Relaxed structures from a DFT study of trisilylamine adsorbed on fluorinated α-Al2O3(0001), with 15.3 bridging F per nm²

They can include metastable forms and reference structures, such as a clean host or a free molecule. Learned potentials proposed many of the starting structures, and made any amorphous part.

The free adsorbate (H9NSi3), relaxed in r2SCAN+rVV10:
13
H9NSi3
Si -0.562 -1.605 -0.333
H 0.586 -2.525 -0.135
H -1.054 -1.73 -1.727
H -1.664 -1.995 0.582
Si -1.087 1.344 -0.133
N 0 0 0.001
Si 1.649 0.261 0.465
H -2.407 0.805 -0.545
H -1.233 2.055 1.161
H -0.619 2.321 -1.147
H 2.589 -0.195 -0.588
H 1.822 1.721 0.676
H 1.979 -0.456 1.721

A slab (Al42F42H9NO42Si3), relaxed in r2SCAN+rVV10 with the first 28 atoms held:
139
Lattice="12.5758 0 0 -6.2879 10.891 0 0 0 27" pbc="T T F"
F 10.91 0.639 5
F 1.387 1.123 5.001
F 3.873 1.349 5.001
F 6.419 2.195 5.001
F 9.472 2.679 5
F -0.618 2.905 5
F 1.928 3.751 5
F 4.981 4.235 5
F 7.466 4.461 5
F -2.563 5.307 5
F 0.489 5.791 5
F 2.975 6.017 5
F 5.521 6.863 5
F -4.002 7.347 5
F -1.516 7.573 5
F 1.03 8.419 5.001
F 4.082 8.903 5
F 6.568 9.129 5
F -3.462 9.975 5
F -0.409 10.459 5
F 2.077 10.684 5
Al 5.391 1.038 5.824
Al 0.899 2.593 5.824
Al 8.984 4.149 5.824
Al 4.492 5.705 5.824
Al 0.001 7.261 5.824
Al -4.49 8.817 5.824
Al 3.594 10.373 5.824
Al 2.696 0.519 6.153
Al 10.78 2.075 6.152
Al 6.289 3.631 6.153
Al 1.797 5.186 6.152
Al -2.694 6.742 6.152
Al 5.391 8.298 6.152
Al 0.899 9.854 6.153
O 4.28 0.076 7.066
O 6.779 0.556 7.066
O 9.605 0.924 7.066
O -0.212 1.632 7.065
O 2.287 2.112 7.066
O 5.114 2.48 7.066
O 7.873 3.188 7.066
O 10.371 3.668 7.066
O 0.622 4.036 7.065
O 3.381 4.744 7.065
O 5.88 5.224 7.065
O 8.707 5.592 7.065
O -1.11 6.299 7.065
O 1.388 6.779 7.065
O 4.215 7.148 7.065
O 6.975 7.856 7.065
O -3.103 8.335 7.065
O -0.277 8.703 7.065
O 2.483 9.412 7.066
O 4.982 9.891 7.066
O -4.767 10.259 7.066
Al 0.001 0 7.881
Al 8.085 1.556 7.881
Al 3.594 3.112 7.881
Al -0.897 4.667 7.88
Al 7.187 6.224 7.88
Al 2.695 7.779 7.88
Al -1.796 9.335 7.88
Al 5.39 1.037 8.425
Al 0.9 2.593 8.425
Al 8.984 4.149 8.425
Al 4.492 5.706 8.425
Al 0 7.26 8.425
Al -4.491 8.817 8.426
Al 3.594 10.372 8.425
O 8.362 0.113 9.242
O 11.189 0.482 9.241
O 1.113 0.961 9.241
O 3.87 1.669 9.242
O 6.697 2.038 9.243
O 9.197 2.517 9.242
O -0.62 3.225 9.239
O 2.206 3.594 9.241
O 4.705 4.074 9.239
O 7.463 4.781 9.24
O -2.285 5.15 9.241
O 0.214 5.629 9.241
O 2.972 6.336 9.241
O 5.799 6.706 9.241
O 8.299 7.185 9.241
O -1.52 7.892 9.241
O 1.308 8.261 9.239
O 3.807 8.74 9.242
O 6.565 9.448 9.242
O -3.184 9.818 9.241
O -0.684 10.296 9.24
Al 2.696 0.519 10.163
Al 10.782 2.075 10.159
Al 6.287 3.632 10.16
Al 1.797 5.186 10.162
Al -2.694 6.742 10.163
Al 5.39 8.298 10.163
Al 0.899 9.852 10.159
Al 0.002 0 10.476
Al 8.085 1.556 10.478
Al 3.593 3.112 10.476
Al -0.897 4.668 10.476
Al 7.187 6.224 10.475
Al 2.696 7.778 10.476
Al -1.796 9.335 10.476
F 7.056 0.398 11.308
F 9.602 1.243 11.308
F -0.485 1.468 11.309
F 2.566 1.957 11.311
F 5.109 2.8 11.307
F 7.598 3.026 11.308
F -1.925 3.511 11.307
F 0.617 4.353 11.309
F 3.109 4.581 11.31
F 6.158 5.069 11.309
F 8.701 5.91 11.31
F -1.383 6.136 11.311
F 1.666 6.624 11.309
F 4.21 7.467 11.311
F 6.701 7.692 11.311
F -2.825 8.18 11.31
F -0.281 9.021 11.309
F 2.208 9.247 11.307
F 5.261 9.736 11.31
F -4.772 10.578 11.31
F -2.281 10.803 11.311
H 5.557 1.303 13.561
H 9.141 3.872 13.567
H 3.289 10.377 13.552
H 10.695 1.557 14.17
H 6.788 3.808 14.175
H 0.496 10.185 14.174
N 8.09 1.551 14.297
Si 9.564 0.644 14.474
Si 6.567 0.731 14.479
Si 8.14 3.28 14.482
H 9.729 0.133 15.861
H 6.047 0.846 15.867
H 8.495 3.67 15.871

A slab (Al42F42H9NO42Si3), relaxed in r2SCAN+rVV10 with the first 28 atoms held:
139
Lattice="12.5758 0 0 -6.2879 10.891 0 0 0 27" pbc="T T F"
F 10.91 0.639 5
F 1.387 1.123 5.001
F 3.873 1.349 5.001
F 6.419 2.195 5.001
F 9.472 2.679 5
F -0.618 2.905 5
F 1.928 3.751 5
F 4.981 4.235 5
F 7.466 4.461 5
F -2.563 5.307 5
F 0.489 5.791 5
F 2.975 6.017 5
F 5.521 6.863 5
F -4.002 7.347 5
F -1.516 7.573 5
F 1.03 8.419 5.001
F 4.082 8.903 5
F 6.568 9.129 5
F -3.462 9.975 5
F -0.409 10.459 5
F 2.077 10.684 5
Al 5.391 1.038 5.824
Al 0.899 2.593 5.824
Al 8.984 4.149 5.824
Al 4.492 5.705 5.824
Al 0.001 7.261 5.824
Al -4.49 8.817 5.824
Al 3.594 10.373 5.824
Al 2.696 0.519 6.153
Al 10.78 2.075 6.152
Al 6.289 3.631 6.152
Al 1.797 5.186 6.152
Al -2.694 6.742 6.152
Al 5.391 8.298 6.152
Al 0.899 9.854 6.153
O 4.28 0.076 7.066
O 6.778 0.556 7.066
O 9.605 0.924 7.066
O -0.212 1.632 7.066
O 2.287 2.112 7.066
O 5.113 2.48 7.066
O 7.873 3.188 7.066
O 10.371 3.668 7.066
O 0.622 4.036 7.066
O 3.381 4.744 7.065
O 5.88 5.224 7.066
O 8.707 5.592 7.065
O -1.11 6.3 7.066
O 1.388 6.779 7.066
O 4.215 7.147 7.066
O 6.975 7.856 7.065
O -3.103 8.336 7.066
O -0.276 8.703 7.066
O 2.483 9.412 7.066
O 4.982 9.891 7.066
O -4.767 10.259 7.066
Al 0.001 0 7.881
Al 8.085 1.556 7.88
Al 3.594 3.112 7.88
Al -0.897 4.668 7.881
Al 7.187 6.224 7.88
Al 2.695 7.78 7.881
Al -1.796 9.335 7.881
Al 5.39 1.037 8.425
Al 0.899 2.593 8.426
Al 8.985 4.149 8.425
Al 4.492 5.706 8.425
Al 0.001 7.261 8.426
Al -4.49 8.817 8.426
Al 3.594 10.372 8.426
O 8.362 0.112 9.241
O 11.189 0.482 9.242
O 1.112 0.961 9.242
O 3.87 1.669 9.242
O 6.697 2.038 9.24
O 9.197 2.517 9.242
O -0.621 3.224 9.242
O 2.205 3.594 9.241
O 4.705 4.073 9.24
O 7.464 4.781 9.24
O -2.285 5.15 9.242
O 0.214 5.629 9.242
O 2.972 6.336 9.242
O 5.799 6.706 9.242
O 8.299 7.185 9.241
O -1.519 7.892 9.242
O 1.308 8.261 9.242
O 3.808 8.74 9.242
O 6.565 9.448 9.242
O -3.184 9.818 9.242
O -0.684 10.296 9.242
Al 2.695 0.518 10.163
Al 10.78 2.075 10.163
Al 6.289 3.631 10.154
Al 1.796 5.187 10.163
Al -2.693 6.743 10.163
Al 5.391 8.298 10.163
Al 0.899 9.853 10.163
Al 0.001 0 10.476
Al 8.086 1.554 10.476
Al 3.591 3.112 10.476
Al -0.898 4.668 10.477
Al 7.189 6.226 10.475
Al 2.696 7.779 10.477
Al -1.795 9.336 10.477
F 7.057 0.4 11.309
F 9.601 1.242 11.31
F -0.485 1.469 11.311
F 2.564 1.956 11.31
F 5.109 2.8 11.305
F 7.598 3.025 11.305
F -1.927 3.512 11.311
F 0.617 4.354 11.311
F 3.107 4.58 11.309
F 6.159 5.067 11.305
F 8.702 5.91 11.308
F -1.383 6.136 11.311
F 1.667 6.624 11.311
F 4.211 7.466 11.311
F 6.701 7.693 11.31
F -2.825 8.181 11.311
F -0.281 9.022 11.311
F 2.21 9.248 11.311
F 5.26 9.736 11.311
F -4.773 10.577 11.311
F -2.282 10.804 11.311
H 5.682 1.165 13.61
H 8.722 4.339 13.619
H 4.453 5.386 13.62
H 8.281 1.977 14.009
H 3.857 2.727 14.008
H 6.718 6.184 14.021
N 6.285 3.628 14.356
Si 5.198 2.277 14.46
Si 7.999 3.362 14.464
Si 5.658 5.245 14.469
H 5.072 1.773 15.853
H 8.495 3.501 15.859
H 5.285 5.599 15.864

A slab (Al42F42H9NO42Si3), relaxed in r2SCAN+rVV10 with the first 28 atoms held:
139
Lattice="12.5758 0 0 -6.2879 10.891 0 0 0 27" pbc="T T F"
F 10.91 0.639 5
F 1.387 1.123 5.001
F 3.873 1.349 5.001
F 6.419 2.195 5.001
F 9.472 2.679 5
F -0.618 2.905 5
F 1.928 3.751 5
F 4.981 4.235 5
F 7.466 4.461 5
F -2.563 5.307 5
F 0.489 5.791 5
F 2.975 6.017 5
F 5.521 6.863 5
F -4.002 7.347 5
F -1.516 7.573 5
F 1.03 8.419 5.001
F 4.082 8.903 5
F 6.568 9.129 5
F -3.462 9.975 5
F -0.409 10.459 5
F 2.077 10.684 5
Al 5.391 1.038 5.824
Al 0.899 2.593 5.824
Al 8.984 4.149 5.824
Al 4.492 5.705 5.824
Al 0.001 7.261 5.824
Al -4.49 8.817 5.824
Al 3.594 10.373 5.824
Al 2.696 0.519 6.153
Al 10.78 2.074 6.152
Al 6.289 3.631 6.153
Al 1.797 5.186 6.152
Al -2.694 6.742 6.152
Al 5.39 8.298 6.152
Al 0.899 9.854 6.153
O 4.28 0.076 7.066
O 6.778 0.556 7.066
O 9.605 0.924 7.066
O -0.212 1.632 7.066
O 2.287 2.112 7.066
O 5.114 2.48 7.066
O 7.873 3.188 7.066
O 10.371 3.667 7.065
O 0.622 4.035 7.065
O 3.382 4.744 7.066
O 5.88 5.224 7.066
O 8.707 5.591 7.065
O -1.109 6.3 7.065
O 1.389 6.78 7.066
O 4.215 7.147 7.066
O 6.974 7.856 7.065
O -3.103 8.336 7.065
O -0.276 8.704 7.065
O 2.484 9.412 7.066
O 4.982 9.891 7.066
O -4.768 10.259 7.066
Al 0.001 0 7.881
Al 8.085 1.556 7.881
Al 3.594 3.112 7.881
Al -0.898 4.668 7.88
Al 7.187 6.224 7.88
Al 2.696 7.78 7.881
Al -1.795 9.335 7.88
Al 5.391 1.037 8.425
Al 0.899 2.593 8.425
Al 8.983 4.148 8.425
Al 4.492 5.705 8.425
Al 0.002 7.261 8.425
Al -4.491 8.818 8.425
Al 3.594 10.373 8.426
O 8.362 0.113 9.242
O 11.188 0.482 9.242
O 1.113 0.961 9.242
O 3.87 1.669 9.242
O 6.697 2.038 9.242
O 9.197 2.517 9.241
O -0.621 3.224 9.241
O 2.206 3.594 9.241
O 4.706 4.073 9.241
O 7.463 4.78 9.24
O -2.285 5.149 9.238
O 0.215 5.628 9.24
O 2.972 6.336 9.242
O 5.799 6.706 9.241
O 8.298 7.185 9.238
O -1.519 7.893 9.238
O 1.308 8.261 9.242
O 3.808 8.741 9.242
O 6.565 9.448 9.242
O -3.184 9.818 9.241
O -0.683 10.297 9.241
Al 2.696 0.519 10.162
Al 10.78 2.074 10.163
Al 6.289 3.63 10.162
Al 1.798 5.187 10.162
Al -2.694 6.742 10.152
Al 5.39 8.299 10.163
Al 0.9 9.854 10.163
Al 0.001 0 10.477
Al 8.085 1.556 10.477
Al 3.594 3.112 10.476
Al -0.897 4.666 10.475
Al 7.185 6.224 10.475
Al 2.696 7.779 10.477
Al -1.794 9.337 10.475
F 7.056 0.401 11.31
F 9.6 1.243 11.311
F -0.485 1.469 11.31
F 2.565 1.957 11.31
F 5.109 2.798 11.31
F 7.599 3.025 11.31
F -1.928 3.514 11.308
F 0.618 4.354 11.309
F 3.109 4.58 11.31
F 6.158 5.068 11.309
F 8.705 5.909 11.302
F -1.384 6.139 11.301
F 1.667 6.624 11.31
F 4.211 7.465 11.31
F 6.703 7.693 11.308
F -2.827 8.178 11.302
F -0.281 9.02 11.308
F 2.21 9.248 11.311
F 5.26 9.736 11.311
F -4.772 10.577 11.31
F -2.282 10.804 11.309
H 9.031 4.325 13.731
H -0.175 7.202 13.734
H -4.346 8.684 13.742
H -0.898 4.88 13.898
H 7.383 6.112 13.914
H -1.975 9.216 13.931
N -2.689 6.734 14.374
Si 8.629 5.539 14.48
Si -1.025 6.242 14.476
Si -3.095 8.42 14.491
H 8.351 5.146 15.886
H -0.545 6.186 15.882
H -3.298 8.847 15.9

A slab (Al42F42H9NO42Si3), relaxed in r2SCAN+rVV10 with the first 28 atoms held:
139
Lattice="12.5758 0 0 -6.2879 10.891 0 0 0 27" pbc="T T F"
F 10.91 0.639 5
F 1.387 1.123 5.001
F 3.873 1.349 5.001
F 6.419 2.195 5.001
F 9.472 2.679 5
F -0.618 2.905 5
F 1.928 3.751 5
F 4.981 4.235 5
F 7.466 4.461 5
F -2.563 5.307 5
F 0.489 5.791 5
F 2.975 6.017 5
F 5.521 6.863 5
F -4.002 7.347 5
F -1.516 7.573 5
F 1.03 8.419 5.001
F 4.082 8.903 5
F 6.568 9.129 5
F -3.462 9.975 5
F -0.409 10.459 5
F 2.077 10.684 5
Al 5.391 1.038 5.824
Al 0.899 2.593 5.824
Al 8.984 4.149 5.824
Al 4.492 5.705 5.824
Al 0.001 7.261 5.824
Al -4.49 8.817 5.824
Al 3.594 10.373 5.824
Al 2.696 0.519 6.153
Al 10.78 2.075 6.153
Al 6.289 3.631 6.152
Al 1.797 5.186 6.152
Al -2.694 6.742 6.152
Al 5.39 8.298 6.152
Al 0.899 9.854 6.153
O 4.28 0.076 7.066
O 6.779 0.556 7.066
O 9.605 0.924 7.066
O -0.212 1.632 7.066
O 2.287 2.112 7.066
O 5.114 2.48 7.066
O 7.873 3.188 7.065
O 10.371 3.668 7.066
O 0.622 4.036 7.066
O 3.381 4.744 7.066
O 5.88 5.224 7.065
O 8.707 5.592 7.065
O -1.11 6.3 7.066
O 1.389 6.779 7.066
O 4.215 7.147 7.066
O 6.975 7.856 7.066
O -3.103 8.335 7.066
O -0.276 8.703 7.066
O 2.483 9.412 7.066
O 4.982 9.891 7.066
O -4.767 10.259 7.066
Al 0.001 0 7.882
Al 8.086 1.556 7.88
Al 3.594 3.112 7.88
Al -0.897 4.668 7.881
Al 7.187 6.224 7.88
Al 2.695 7.779 7.881
Al -1.795 9.335 7.882
Al 5.391 1.037 8.425
Al 0.899 2.594 8.426
Al 8.984 4.15 8.425
Al 4.492 5.705 8.425
Al 0.001 7.261 8.426
Al -4.49 8.816 8.426
Al 3.594 10.372 8.426
O 8.361 0.113 9.242
O 11.188 0.481 9.242
O 1.112 0.962 9.242
O 3.871 1.669 9.24
O 6.697 2.039 9.241
O 9.197 2.517 9.24
O -0.621 3.224 9.242
O 2.206 3.595 9.241
O 4.706 4.073 9.242
O 7.463 4.78 9.241
O -2.286 5.15 9.242
O 0.214 5.629 9.242
O 2.972 6.336 9.242
O 5.799 6.705 9.24
O 8.299 7.184 9.241
O -1.519 7.892 9.242
O 1.308 8.262 9.242
O 3.807 8.74 9.242
O 6.566 9.448 9.242
O -3.184 9.818 9.242
O -0.684 10.296 9.242
Al 2.697 0.519 10.16
Al 10.779 2.075 10.16
Al 6.289 3.631 10.163
Al 1.797 5.186 10.164
Al -2.694 6.742 10.163
Al 5.39 8.296 10.159
Al 0.899 9.854 10.164
Al 0.001 0 10.479
Al 8.084 1.556 10.474
Al 3.595 3.113 10.475
Al -0.898 4.667 10.477
Al 7.188 6.222 10.474
Al 2.696 7.779 10.477
Al -1.796 9.336 10.478
F 7.057 0.402 11.311
F 9.599 1.244 11.307
F -0.49 1.468 11.311
F 2.566 1.957 11.306
F 5.108 2.798 11.31
F 7.6 3.025 11.31
F -1.927 3.512 11.31
F 0.617 4.354 11.31
F 3.108 4.58 11.311
F 6.158 5.069 11.31
F 8.701 5.91 11.311
F -1.384 6.136 11.311
F 1.667 6.624 11.311
F 4.211 7.465 11.31
F 6.701 7.691 11.306
F -2.825 8.181 11.31
F -0.281 9.022 11.311
F 2.21 9.248 11.31
F 5.262 9.732 11.31
F -4.771 10.582 11.31
F -2.281 10.805 11.31
H 0.89 2.387 13.584
H -4.634 8.938 13.564
H 3.807 10.453 13.562
H 2.531 0.685 14.162
H 10.745 1.824 14.191
H 5.652 8.365 14.161
N -6.266 10.884 14.315
Si 10.911 0.379 14.489
Si 1.202 1.258 14.49
Si 6.816 9.229 14.48
H 10.429 0.125 15.872
H 1.243 1.781 15.881
H 7.258 8.926 15.867
